Relaxed structures from a DFT study of an adlayer of CH3O on Al-terminated θ-CuAl2(001)

They can include metastable forms and reference structures, such as a clean host or a free molecule. Learned potentials proposed many of the starting structures, and made any amorphous part.

A slab (Al64C12Cu24H36O12), relaxed in rev-vdW-DF2 with the first 48 atoms held:
148
Lattice="12.0884 0 0 0 12.0884 0 0 0 25" pbc="T T F"
Al 3.979 0.957 6
Al 10.023 0.957 6
Al 0.957 2.065 6
Al 7.001 2.065 6
Al 5.088 3.979 6
Al 11.132 3.979 6
Al 2.065 5.088 6
Al 8.11 5.088 6
Al 3.979 7.001 6
Al 10.023 7.001 6
Al 0.957 8.11 6
Al 7.001 8.11 6
Al 5.088 10.023 6
Al 11.132 10.023 6
Al 2.065 11.132 6
Al 8.11 11.132 6
Cu 0 0 7.218
Cu 6.044 0 7.218
Cu 3.022 3.022 7.218
Cu 9.066 3.022 7.218
Cu 0 6.044 7.218
Cu 6.044 6.044 7.218
Cu 3.022 9.066 7.218
Cu 9.066 9.066 7.218
Al 2.065 0.957 8.435
Al 8.11 0.957 8.435
Al 5.088 2.065 8.435
Al 11.132 2.065 8.435
Al 0.957 3.979 8.435
Al 7.001 3.979 8.435
Al 3.979 5.088 8.435
Al 10.023 5.088 8.435
Al 2.065 7.001 8.435
Al 8.11 7.001 8.435
Al 5.088 8.11 8.435
Al 11.132 8.11 8.435
Al 0.957 10.023 8.435
Al 7.001 10.023 8.435
Al 3.979 11.132 8.435
Al 10.023 11.132 8.435
Cu 0 0 9.653
Cu 6.044 0 9.653
Cu 3.022 3.022 9.653
Cu 9.066 3.022 9.653
Cu 0 6.044 9.653
Cu 6.044 6.044 9.653
Cu 3.022 9.066 9.653
Cu 9.066 9.066 9.653
Al 3.917 0.853 10.707
Al 9.955 0.862 10.701
Al 6.96 2.135 10.717
Al 0.862 2.172 10.711
Al 2.114 5.131 10.747
Al 5.086 3.982 10.807
Al 8.114 5.147 10.787
Al 10.075 7.062 10.783
Al 7.036 8.035 10.778
Al 5.114 9.982 10.769
Al 11.146 9.979 10.776
Al 2.034 11.101 10.8
Al 11.077 4.064 10.88
Al 3.997 7.08 10.912
Al 0.997 8.068 10.874
Al 8.062 11.065 10.887
Cu 3.014 2.996 12.04
Cu 0.104 6.028 12.117
Cu 9.099 9.032 12.097
Cu 3.069 9.12 12.115
Cu 8.991 3.195 12.229
Cu 6.009 6.043 12.177
Cu 6.028 11.961 12.219
Cu 11.971 12.087 12.172
Al 2.091 0.914 12.799
Al 8.22 0.962 12.82
Al 5.159 2.067 12.813
Al 11.159 2.184 12.845
Al 9.794 5.552 12.945
Al 0.798 9.954 12.919
Al 3.775 5.231 12.952
Al 6.76 9.521 12.959
Al 1.181 4.209 13.262
Al 7.121 4.292 13.448
Al 10.138 10.823 13.385
Al 4.13 10.92 13.416
Al 0.89 7.576 13.848
O 9.042 0.04 14.229
O 2.957 0.104 14.249
O 5.925 3.011 14.228
O 0.054 3.054 14.238
Al 9.917 8.079 14.232
Al 4.034 8.199 14.19
Al 6.927 7.015 14.308
O 2.506 4.837 14.48
O 10.253 9.822 14.99
O 4.221 9.91 15.039
O 7.221 5.245 15.09
O 11.53 7.465 15.142
O 2.389 7.697 15.084
H 2.947 2.943 15.266
O 5.343 7.373 15.341
H 7.266 12.066 15.309
H 1.25 0.287 15.427
O 8.424 7.687 15.352
C 2.316 0.025 15.53
H 10.912 5.504 15.476
C 8.352 12.001 15.478
C 5.985 2.514 15.565
C 11.721 2.896 15.596
C 2.966 4.011 15.554
H 5.27 1.682 15.683
H 10.669 3.209 15.703
H 6.994 2.147 15.8
H 3.998 4.279 15.812
H 6.143 10.018 15.82
H 0.057 10.202 15.757
H 11.804 1.835 15.888
H 8.535 3.869 15.937
H 8.582 11.029 15.928
H 2.395 11.091 15.925
C 11.508 6.296 15.964
H 0.445 5.919 16.114
C 11.088 10.213 16.076
C 5.104 10.265 16.099
H 2.797 0.73 16.23
H 8.675 0.721 16.159
C 8.085 4.852 16.158
H 5.728 3.315 16.274
H 0.26 3.5 16.265
H 8.895 5.58 16.284
H 5.035 11.349 16.295
H 2.331 4.163 16.445
C 2.124 8.089 16.442
H 10.828 11.236 16.4
H 3.985 6.331 16.532
H 1.161 8.611 16.505
C 5.008 6.723 16.575
C 8.271 8.168 16.69
H 7.952 9.223 16.702
H 5.694 5.884 16.752
H 2.912 8.764 16.803
H 10.963 9.525 16.928
H 11.069 6.531 16.951
H 4.838 9.724 17.023
H 7.517 4.772 17.104
H 2.086 7.204 17.101
H 7.521 7.568 17.228
H 9.228 8.086 17.23
H 5.082 7.436 17.416

A slab (Al64C13Cu24H39O13), relaxed in rev-vdW-DF2 with the first 48 atoms held:
153
Lattice="12.0884 0 0 0 12.0884 0 0 0 25" pbc="T T F"
Al 3.979 0.957 6
Al 10.023 0.957 6
Al 0.957 2.065 6
Al 7.001 2.065 6
Al 5.088 3.979 6
Al 11.132 3.979 6
Al 2.065 5.088 6
Al 8.11 5.088 6
Al 3.979 7.001 6
Al 10.023 7.001 6
Al 0.957 8.11 6
Al 7.001 8.11 6
Al 5.088 10.023 6
Al 11.132 10.023 6
Al 2.065 11.132 6
Al 8.11 11.132 6
Cu 0 0 7.218
Cu 6.044 0 7.218
Cu 3.022 3.022 7.218
Cu 9.066 3.022 7.218
Cu 0 6.044 7.218
Cu 6.044 6.044 7.218
Cu 3.022 9.066 7.218
Cu 9.066 9.066 7.218
Al 2.065 0.957 8.435
Al 8.11 0.957 8.435
Al 5.088 2.065 8.435
Al 11.132 2.065 8.435
Al 0.957 3.979 8.435
Al 7.001 3.979 8.435
Al 3.979 5.088 8.435
Al 10.023 5.088 8.435
Al 2.065 7.001 8.435
Al 8.11 7.001 8.435
Al 5.088 8.11 8.435
Al 11.132 8.11 8.435
Al 0.957 10.023 8.435
Al 7.001 10.023 8.435
Al 3.979 11.132 8.435
Al 10.023 11.132 8.435
Cu 0 0 9.653
Cu 6.044 0 9.653
Cu 3.022 3.022 9.653
Cu 9.066 3.022 9.653
Cu 0 6.044 9.653
Cu 6.044 6.044 9.653
Cu 3.022 9.066 9.653
Cu 9.066 9.066 9.653
Al 3.917 0.875 10.709
Al 0.9 2.136 10.741
Al 6.991 2.129 10.725
Al 5.102 9.961 10.701
Al 8.123 11.133 10.75
Al 10.033 0.918 10.824
Al 5.136 3.981 10.758
Al 11.157 3.951 10.824
Al 8.196 5.143 10.772
Al 2.141 5.157 10.752
Al 7.054 8.028 10.843
Al 11.143 10.013 10.756
Al 2.046 11.112 10.808
Al 0.967 8.054 10.859
Al 4.032 7.098 10.993
Al 10.08 7.111 11.032
Cu 3.055 3.013 12.018
Cu 12.054 0.038 12.131
Cu 3.02 9.125 12.102
Cu 9.135 9.214 12.141
Cu 5.906 12.072 12.132
Cu 9.172 2.916 12.17
Cu 0.046 5.97 12.168
Cu 6.099 6.002 12.162
Al 8.101 0.803 12.805
Al 2.129 0.96 12.817
Al 5.193 2.185 12.806
Al 6.735 9.863 12.772
Al 3.889 5.176 12.925
Al 0.727 9.938 12.886
Al 9.885 5.162 12.967
Al 7.279 4.184 13.219
Al 1.304 4.223 13.255
Al 11.177 1.97 13.376
Al 4.084 10.95 13.371
Al 1.102 7.551 13.732
Al 7.152 7.567 13.79
Al 10.443 11.327 13.883
Al 4.234 8.255 14.045
Al 10.249 8.463 14.139
O 6.112 3.079 14.244
O 2.967 0.135 14.266
O 8.676 11.973 14.313
O 0.238 3.159 14.359
O 2.708 4.788 14.486
O 8.47 5.009 14.46
O 11.02 0.769 14.941
O 2.631 7.618 14.922
H 6.761 11.511 14.929
O 11.7 7.574 15.025
O 8.656 7.788 15.024
O 4.258 9.93 14.978
O 5.66 7.51 15.094
H 3.002 2.843 15.24
H 11.164 5.592 15.309
O 10.456 10.021 15.255
C 7.798 11.388 15.276
H 1.225 0.339 15.393
H 8.016 10.319 15.384
H 5.605 1.498 15.494
H 7.345 1.921 15.483
C 6.324 2.333 15.45
C 3.253 3.894 15.472
H 4.345 3.977 15.489
C 2.232 11.991 15.482
H 9.067 3.405 15.642
H 6.022 5.511 15.571
C 8.718 4.447 15.743
H 2.133 10.909 15.661
C 0.255 3.276 15.786
C 11.487 6.468 15.898
C 5.492 6.39 15.974
H 0.821 4.168 16.073
H 4.432 6.129 16.071
C 10.405 0.978 16.216
H 9.669 1.796 16.18
H 0.73 2.393 16.237
H 11.321 3.379 16.173
C 4.817 10.306 16.23
H 5.028 11.388 16.245
H 2.77 0.369 16.326
H 6.167 2.984 16.326
H 7.796 4.452 16.346
H 9.48 5.022 16.283
C 2.487 7.699 16.343
H 7.91 11.886 16.257
H 0.333 6.213 16.417
C 8.412 7.897 16.433
H 5.755 9.756 16.413
H 11.952 10.894 16.426
H 9.876 0.078 16.544
H 2.863 4.154 16.471
C 11.21 10.086 16.474
H 1.655 8.371 16.611
H 7.482 8.459 16.618
H 11.737 9.137 16.631
H 10.726 6.711 16.655
H 2.297 6.699 16.771
H 3.408 8.091 16.797
H 8.312 6.9 16.892
H 9.238 8.433 16.922
H 11.165 1.217 16.978
H 5.893 6.632 16.974
H 4.111 10.09 17.05
H 10.534 10.274 17.326

A slab (Al64C13Cu24H39O13), relaxed in rev-vdW-DF2 with the first 48 atoms held:
153
Lattice="12.0884 0 0 0 12.0884 0 0 0 25" pbc="T T F"
Al 3.979 0.957 6
Al 10.023 0.957 6
Al 0.957 2.065 6
Al 7.001 2.065 6
Al 5.088 3.979 6
Al 11.132 3.979 6
Al 2.065 5.088 6
Al 8.11 5.088 6
Al 3.979 7.001 6
Al 10.023 7.001 6
Al 0.957 8.11 6
Al 7.001 8.11 6
Al 5.088 10.023 6
Al 11.132 10.023 6
Al 2.065 11.132 6
Al 8.11 11.132 6
Cu 0 0 7.218
Cu 6.044 0 7.218
Cu 3.022 3.022 7.218
Cu 9.066 3.022 7.218
Cu 0 6.044 7.218
Cu 6.044 6.044 7.218
Cu 3.022 9.066 7.218
Cu 9.066 9.066 7.218
Al 2.065 0.957 8.435
Al 8.11 0.957 8.435
Al 5.088 2.065 8.435
Al 11.132 2.065 8.435
Al 0.957 3.979 8.435
Al 7.001 3.979 8.435
Al 3.979 5.088 8.435
Al 10.023 5.088 8.435
Al 2.065 7.001 8.435
Al 8.11 7.001 8.435
Al 5.088 8.11 8.435
Al 11.132 8.11 8.435
Al 0.957 10.023 8.435
Al 7.001 10.023 8.435
Al 3.979 11.132 8.435
Al 10.023 11.132 8.435
Cu 0 0 9.653
Cu 6.044 0 9.653
Cu 3.022 3.022 9.653
Cu 9.066 3.022 9.653
Cu 0 6.044 9.653
Cu 6.044 6.044 9.653
Cu 3.022 9.066 9.653
Cu 9.066 9.066 9.653
Al 3.909 0.851 10.698
Al 0.861 2.172 10.736
Al 6.98 2.154 10.671
Al 2.119 5.142 10.72
Al 7.06 8.028 10.723
Al 5.098 9.955 10.722
Al 5.109 3.981 10.784
Al 8.139 5.119 10.801
Al 10.074 7.084 10.833
Al 11.118 10.027 10.794
Al 2.027 11.091 10.819
Al 8.079 11.098 10.844
Al 10.004 0.959 10.855
Al 11.086 4.01 10.949
Al 4.02 7.093 10.886
Al 0.957 8.08 10.86
Cu 3.083 2.997 12.022
Cu 12.029 0.029 12.124
Cu 0.09 6.007 12.117
Cu 3.027 9.087 12.121
Cu 6.07 6.038 12.168
Cu 9.129 9.166 12.152
Cu 5.916 11.898 12.159
Cu 9.094 3.085 12.313
Al 8.05 0.903 12.8
Al 2.12 0.952 12.799
Al 5.241 2.073 12.774
Al 3.821 5.289 12.868
Al 6.646 9.399 12.874
Al 0.733 9.95 12.934
Al 9.784 5.543 12.974
Al 1.268 4.205 13.205
Al 11.145 1.969 13.355
Al 4.06 10.883 13.424
Al 7.212 4.325 13.482
Al 0.789 7.566 13.85
Al 10.321 11.271 13.828
O 2.95 0.123 14.25
O 6.034 2.988 14.206
Al 3.93 8.185 14.222
O 0.2 3.172 14.33
Al 6.86 7.038 14.347
Al 9.84 8.32 14.294
O 8.586 11.994 14.262
O 2.663 4.897 14.386
O 10.922 0.777 14.87
H 6.648 11.728 14.899
O 7.174 5.287 15.144
O 11.405 7.553 15.127
O 2.272 7.679 15.118
O 4.115 9.895 15.066
H 7.696 10.301 15.066
H 3.226 3.062 15.232
O 10.235 9.99 15.211
C 7.662 11.396 15.16
H 1.216 0.337 15.39
C 3.317 4.147 15.421
H 4.385 4.403 15.439
O 5.237 7.353 15.363
O 8.353 7.791 15.39
C 2.288 0.112 15.524
C 6.137 2.401 15.505
H 10.784 5.597 15.489
H 5.4 1.586 15.599
H 7.146 1.986 15.668
C 0.25 3.304 15.755
H 9.6 2.033 15.907
H 8.529 3.965 16.014
H 0.891 4.15 16.021
C 11.328 6.421 15.99
H 2.387 11.211 15.986
C 10.238 1.147 16.075
H 1.474 9.318 16.148
H 2.746 0.872 16.183
H 0.66 2.39 16.209
H 11.333 3.496 16.154
C 8.021 4.919 16.234
H 0.255 6.074 16.235
C 4.826 10.252 16.246
H 7.888 11.681 16.206
H 5.931 3.159 16.276
H 5.805 9.748 16.274
H 4.982 11.342 16.28
H 9.596 0.335 16.426
H 2.877 4.393 16.401
H 8.793 5.679 16.398
C 1.957 8.348 16.351
H 11.685 10.866 16.431
C 10.866 10.131 16.489
C 4.922 6.796 16.648
H 3.867 6.495 16.679
H 5.543 5.908 16.831
C 8.197 8.159 16.767
H 11.287 9.167 16.802
H 10.963 1.369 16.874
H 10.813 6.682 16.932
H 2.869 8.519 16.937
H 7.895 9.214 16.868
H 1.275 7.733 16.958
H 4.253 9.966 17.145
H 7.429 4.796 17.16
H 7.435 7.528 17.247
H 10.136 10.472 17.244
H 9.145 8.021 17.311
H 5.107 7.539 17.444

A slab (Al64C13Cu24H39O13), relaxed in rev-vdW-DF2 with the first 48 atoms held:
153
Lattice="12.0884 0 0 0 12.0884 0 0 0 25" pbc="T T F"
Al 3.979 0.957 6
Al 10.023 0.957 6
Al 0.957 2.065 6
Al 7.001 2.065 6
Al 5.088 3.979 6
Al 11.132 3.979 6
Al 2.065 5.088 6
Al 8.11 5.088 6
Al 3.979 7.001 6
Al 10.023 7.001 6
Al 0.957 8.11 6
Al 7.001 8.11 6
Al 5.088 10.023 6
Al 11.132 10.023 6
Al 2.065 11.132 6
Al 8.11 11.132 6
Cu 0 0 7.218
Cu 6.044 0 7.218
Cu 3.022 3.022 7.218
Cu 9.066 3.022 7.218
Cu 0 6.044 7.218
Cu 6.044 6.044 7.218
Cu 3.022 9.066 7.218
Cu 9.066 9.066 7.218
Al 2.065 0.957 8.435
Al 8.11 0.957 8.435
Al 5.088 2.065 8.435
Al 11.132 2.065 8.435
Al 0.957 3.979 8.435
Al 7.001 3.979 8.435
Al 3.979 5.088 8.435
Al 10.023 5.088 8.435
Al 2.065 7.001 8.435
Al 8.11 7.001 8.435
Al 5.088 8.11 8.435
Al 11.132 8.11 8.435
Al 0.957 10.023 8.435
Al 7.001 10.023 8.435
Al 3.979 11.132 8.435
Al 10.023 11.132 8.435
Cu 0 0 9.653
Cu 6.044 0 9.653
Cu 3.022 3.022 9.653
Cu 9.066 3.022 9.653
Cu 0 6.044 9.653
Cu 6.044 6.044 9.653
Cu 3.022 9.066 9.653
Cu 9.066 9.066 9.653
Al 3.919 0.877 10.709
Al 0.901 2.137 10.743
Al 6.99 2.13 10.725
Al 5.097 9.963 10.699
Al 10.031 0.916 10.821
Al 5.136 3.983 10.76
Al 11.156 3.952 10.822
Al 8.194 5.141 10.773
Al 2.141 5.158 10.752
Al 7.049 8.03 10.838
Al 11.128 10.02 10.77
Al 2.049 11.113 10.807
Al 8.12 11.127 10.752
Al 0.958 8.061 10.855
Al 4.032 7.097 10.989
Al 10.078 7.104 11.023
Cu 3.057 3.018 12.018
Cu 12.059 0.049 12.131
Cu 3.018 9.118 12.105
Cu 9.114 9.188 12.141
Cu 5.904 12.071 12.134
Cu 9.171 2.918 12.171
Cu 0.044 5.972 12.165
Cu 6.101 6.011 12.164
Al 8.107 0.797 12.797
Al 2.137 0.962 12.817
Al 5.192 2.186 12.807
Al 6.718 9.858 12.772
Al 3.896 5.18 12.927
Al 0.733 9.943 12.88
Al 9.886 5.164 12.971
Al 7.279 4.183 13.215
Al 1.31 4.236 13.255
Al 11.18 1.986 13.372
Al 4.081 10.938 13.381
Al 1.111 7.548 13.725
Al 7.183 7.575 13.796
Al 10.473 11.349 13.888
Al 4.251 8.24 14.048
Al 10.262 8.486 14.139
O 6.113 3.081 14.244
O 2.977 0.137 14.266
O 8.694 11.956 14.295
O 0.251 3.164 14.352
O 2.714 4.799 14.487
O 8.456 5.03 14.452
O 11.015 0.799 14.948
O 2.635 7.615 14.919
H 6.774 11.555 14.929
O 11.709 7.582 15.009
O 4.255 9.917 14.988
O 5.681 7.498 15.103
O 8.675 7.826 15.056
H 2.992 2.856 15.245
O 10.51 10.049 15.27
H 7.977 10.289 15.307
C 7.809 11.371 15.251
H 1.241 0.316 15.411
C 6.339 2.337 15.449
H 5.862 5.442 15.39
H 11.117 5.626 15.356
H 5.632 1.492 15.494
H 7.365 1.939 15.478
C 3.244 3.905 15.481
H 4.335 3.984 15.513
C 2.287 12.077 15.519
H 9.099 3.524 15.744
C 0.233 3.301 15.777
C 8.677 4.543 15.772
H 0.417 9.857 15.841
H 2.299 11.024 15.828
C 5.551 6.344 15.944
C 11.483 6.507 15.913
H 9.526 1.741 16.089
H 11.291 3.422 16.137
H 0.803 4.19 16.066
C 10.342 1.009 16.193
H 0.685 2.416 16.249
C 4.84 10.295 16.228
H 2.793 0.602 16.287
H 6.175 2.984 16.326
H 7.728 4.514 16.329
H 9.369 5.196 16.315
H 4.512 6.205 16.264
C 2.495 7.633 16.342
C 11.518 10.055 16.291
H 5.011 11.384 16.253
H 7.962 11.817 16.251
H 0.331 6.233 16.418
H 5.802 9.778 16.375
H 2.841 4.166 16.474
C 8.428 8.032 16.456
H 9.9 0.072 16.553
H 1.62 8.233 16.639
H 7.405 8.41 16.607
H 2.375 6.607 16.732
H 10.748 6.793 16.682
H 6.185 6.46 16.838
H 3.389 8.074 16.806
H 11.546 11.029 16.798
H 9.131 8.777 16.858
H 11.048 1.366 16.96
H 8.535 7.09 17.02
H 11.303 9.271 17.035
H 4.169 10.041 17.067

A slab (Al64C13Cu24H39O13), relaxed in rev-vdW-DF2 with the first 48 atoms held:
153
Lattice="12.0884 0 0 0 12.0884 0 0 0 25" pbc="T T F"
Al 3.979 0.957 6
Al 10.023 0.957 6
Al 0.957 2.065 6
Al 7.001 2.065 6
Al 5.088 3.979 6
Al 11.132 3.979 6
Al 2.065 5.088 6
Al 8.11 5.088 6
Al 3.979 7.001 6
Al 10.023 7.001 6
Al 0.957 8.11 6
Al 7.001 8.11 6
Al 5.088 10.023 6
Al 11.132 10.023 6
Al 2.065 11.132 6
Al 8.11 11.132 6
Cu 0 0 7.218
Cu 6.044 0 7.218
Cu 3.022 3.022 7.218
Cu 9.066 3.022 7.218
Cu 0 6.044 7.218
Cu 6.044 6.044 7.218
Cu 3.022 9.066 7.218
Cu 9.066 9.066 7.218
Al 2.065 0.957 8.435
Al 8.11 0.957 8.435
Al 5.088 2.065 8.435
Al 11.132 2.065 8.435
Al 0.957 3.979 8.435
Al 7.001 3.979 8.435
Al 3.979 5.088 8.435
Al 10.023 5.088 8.435
Al 2.065 7.001 8.435
Al 8.11 7.001 8.435
Al 5.088 8.11 8.435
Al 11.132 8.11 8.435
Al 0.957 10.023 8.435
Al 7.001 10.023 8.435
Al 3.979 11.132 8.435
Al 10.023 11.132 8.435
Cu 0 0 9.653
Cu 6.044 0 9.653
Cu 3.022 3.022 9.653
Cu 9.066 3.022 9.653
Cu 0 6.044 9.653
Cu 6.044 6.044 9.653
Cu 3.022 9.066 9.653
Cu 9.066 9.066 9.653
Al 3.919 0.887 10.723
Al 0.896 2.114 10.723
Al 6.98 2.13 10.739
Al 2.216 5.23 10.72
Al 5.104 9.958 10.703
Al 11.154 10.003 10.744
Al 8.126 11.129 10.734
Al 10.03 0.906 10.809
Al 11.136 3.949 10.798
Al 5.12 4.005 10.794
Al 8.176 5.132 10.766
Al 7.053 8.021 10.847
Al 2.054 11.114 10.802
Al 0.99 8.054 10.853
Al 10.054 7.109 10.993
Al 4.069 7.093 11.147
Cu 12.047 0.013 12.121
Cu 9.137 2.9 12.14
Cu 3.048 3.033 12.07
Cu 0.003 6.048 12.129
Cu 3.03 9.141 12.109
Cu 9.154 9.217 12.144
Cu 5.916 12.08 12.133
Cu 6.11 5.99 12.181
Al 8.13 0.754 12.804
Al 2.126 0.935 12.82
Al 5.202 2.186 12.831
Al 0.971 3.999 12.829
Al 6.759 9.87 12.763
Al 9.879 5.161 12.927
Al 0.73 9.924 12.878
Al 3.946 5.037 13.133
Al 7.293 4.199 13.249
Al 11.08 1.889 13.373
Al 4.112 10.95 13.38
Al 1.147 7.537 13.714
Al 7.193 7.565 13.782
Al 10.466 11.262 13.895
Al 4.278 8.247 14.052
Al 10.334 8.407 14.107
O 0.017 3.213 14.245
O 2.968 0.105 14.269
O 6.169 3.051 14.258
O 8.716 11.927 14.325
O 8.579 4.949 14.465
O 11.071 0.73 14.925
O 3.498 4.936 14.864
O 2.661 7.625 14.891
O 11.766 7.513 15.029
O 8.73 7.741 14.972
O 4.303 9.922 14.976
H 6.813 11.459 14.976
O 5.738 7.548 15.086
H 11.318 5.489 15.166
O 10.492 9.958 15.25
H 7.459 1.763 15.292
C 7.856 11.327 15.297
H 1.198 0.184 15.365
C 6.47 2.232 15.4
H 3.623 2.911 15.379
H 9.084 3.164 15.401
H 8.073 10.255 15.382
H 5.707 1.442 15.491
C 0.628 3.232 15.543
C 2.229 11.903 15.471
H 1.324 4.078 15.581
C 8.904 4.224 15.649
H 2.2 10.817 15.64
H 1.184 2.303 15.734
C 3.755 3.93 15.802
C 11.578 6.338 15.822
H 6.367 5.767 15.977
H 9.803 4.631 16.128
H 4.779 3.997 16.205
H 4.652 6.165 16.198
C 5.656 6.591 16.158
C 4.856 10.281 16.236
H 2.721 0.31 16.326
C 10.649 1.011 16.263
H 10.243 2.028 16.349
H 6.457 2.844 16.314
H 11.946 3.364 16.317
C 2.523 7.592 16.316
H 5.05 11.366 16.272
H 7.993 11.808 16.284
H 8.071 4.289 16.369
H 0.42 6.09 16.353
C 8.56 7.777 16.395
H 5.802 9.741 16.409
H 12.03 10.748 16.427
C 11.199 10.031 16.494
H 9.871 0.309 16.588
H 10.783 6.495 16.565
H 1.615 8.135 16.622
H 3.067 4.027 16.667
H 2.471 6.547 16.667
H 7.691 8.401 16.662
H 11.618 9.046 16.738
H 8.402 6.763 16.796
H 3.39 8.072 16.791
H 9.446 8.215 16.873
H 11.506 0.924 16.954
H 5.905 7.077 17.117
H 4.152 10.039 17.05
H 10.515 10.35 17.298

A slab (Al64C14Cu24H42O14), relaxed in rev-vdW-DF2 with the first 48 atoms held:
158
Lattice="12.0884 0 0 0 12.0884 0 0 0 25" pbc="T T F"
Al 3.979 0.957 6
Al 10.023 0.957 6
Al 0.957 2.065 6
Al 7.001 2.065 6
Al 5.088 3.979 6
Al 11.132 3.979 6
Al 2.065 5.088 6
Al 8.11 5.088 6
Al 3.979 7.001 6
Al 10.023 7.001 6
Al 0.957 8.11 6
Al 7.001 8.11 6
Al 5.088 10.023 6
Al 11.132 10.023 6
Al 2.065 11.132 6
Al 8.11 11.132 6
Cu 0 0 7.218
Cu 6.044 0 7.218
Cu 3.022 3.022 7.218
Cu 9.066 3.022 7.218
Cu 0 6.044 7.218
Cu 6.044 6.044 7.218
Cu 3.022 9.066 7.218
Cu 9.066 9.066 7.218
Al 2.065 0.957 8.435
Al 8.11 0.957 8.435
Al 5.088 2.065 8.435
Al 11.132 2.065 8.435
Al 0.957 3.979 8.435
Al 7.001 3.979 8.435
Al 3.979 5.088 8.435
Al 10.023 5.088 8.435
Al 2.065 7.001 8.435
Al 8.11 7.001 8.435
Al 5.088 8.11 8.435
Al 11.132 8.11 8.435
Al 0.957 10.023 8.435
Al 7.001 10.023 8.435
Al 3.979 11.132 8.435
Al 10.023 11.132 8.435
Cu 0 0 9.653
Cu 6.044 0 9.653
Cu 3.022 3.022 9.653
Cu 9.066 3.022 9.653
Cu 0 6.044 9.653
Cu 6.044 6.044 9.653
Cu 3.022 9.066 9.653
Cu 9.066 9.066 9.653
Al 6.903 2.199 10.579
Al 9.941 6.932 10.567
Al 3.908 0.781 10.681
Al 0.93 2.148 10.654
Al 11.164 3.977 10.722
Al 10.019 0.929 10.811
Al 5.027 4.015 10.807
Al 8.091 5.046 10.758
Al 2.074 5.095 10.794
Al 4.034 6.977 10.814
Al 0.896 8.196 10.785
Al 6.926 8.201 10.775
Al 8.078 11.151 10.867
Al 5.029 10.009 10.984
Al 11.085 10.103 10.983
Al 1.994 10.947 11.049
Cu 0.005 6.026 11.948
Cu 9.16 3.129 12.12
Cu 6.152 5.951 12.083
Cu 8.995 9.279 12.216
Cu 6.017 11.912 12.248
Cu 0.011 12.083 12.21
Cu 2.974 3.232 12.256
Cu 3.105 8.919 12.292
Al 2.204 1.011 12.74
Al 8.045 1.136 12.735
Al 5.242 2.053 12.732
Al 11.444 2.288 12.815
Al 8.26 7.054 12.789
Al 11.009 7.955 12.794
Al 10.097 5.267 12.902
Al 2.027 6.802 12.896
Al 4.589 4.68 13.437
Al 4.803 7.458 13.428
Al 7.615 4.474 13.544
Al 12.008 10.364 13.994
Al 6.046 10.277 14.078
Al 3.009 10.53 14.054
Al 9.013 10.858 14.078
O 2.775 0.276 14.326
O 0.053 3.225 14.316
O 5.473 3.187 14.261
Al 1.772 3.987 14.252
O 8.767 0.61 14.358
O 1.639 5.849 14.474
O 5.93 8.442 14.502
O 11.537 8.547 14.466
O 4.493 6.018 14.748
H 10.237 3.394 15.129
O 1.471 10.212 15.136
H 6.816 6.681 15.165
O 4.508 10.527 15.216
O 10.597 10.88 15.17
H 1.329 1.409 15.311
H 8.025 2.323 15.266
O 7.552 4.528 15.332
H 7.822 8.144 15.304
H 9.628 8.392 15.297
O 7.566 10.493 15.274
C 11.286 3.528 15.432
C 6.806 7.75 15.406
C 2.233 0.823 15.536
C 8.15 1.252 15.486
C 10.675 8.155 15.543
H 5.212 1.592 15.569
C 5.249 2.692 15.603
H 7.164 0.81 15.682
H 10.889 0.794 15.695
H 11.431 4.575 15.744
C 1.611 6.536 15.727
H 10.746 7.065 15.678
H 2.352 7.348 15.702
O 2.277 3.719 15.934
H 9.225 5.634 15.909
H 0.619 6.966 15.887
H 2.976 1.476 15.998
H 4.291 3.076 15.973
C 10.904 11.88 16.149
H 1.951 0.025 16.227
H 6.079 3.03 16.237
C 4.593 5.901 16.179
H 11.511 2.865 16.283
C 8.409 5.008 16.322
H 8.781 1.147 16.379
H 6.463 7.883 16.444
H 3.821 5.211 16.538
H 5.585 5.512 16.451
H 1.855 5.848 16.541
H 10.944 8.672 16.475
C 1.545 9.695 16.468
H 4.444 6.89 16.639
H 0.767 8.947 16.642
H 2.523 9.219 16.636
C 4.622 10.949 16.578
H 11.905 11.698 16.563
C 7.778 10.351 16.688
H 5.425 11.696 16.685
H 8.876 4.178 16.893
H 8.751 9.868 16.873
H 3.692 11.408 16.931
H 10.181 11.833 16.977
H 7.854 5.628 17.059
H 6.998 9.731 17.143
C 1.887 3.411 17.23
H 4.851 10.087 17.229
H 1.428 10.502 17.215
H 7.772 11.335 17.184
H 1.37 2.431 17.311
H 1.197 4.165 17.664
H 2.772 3.359 17.9
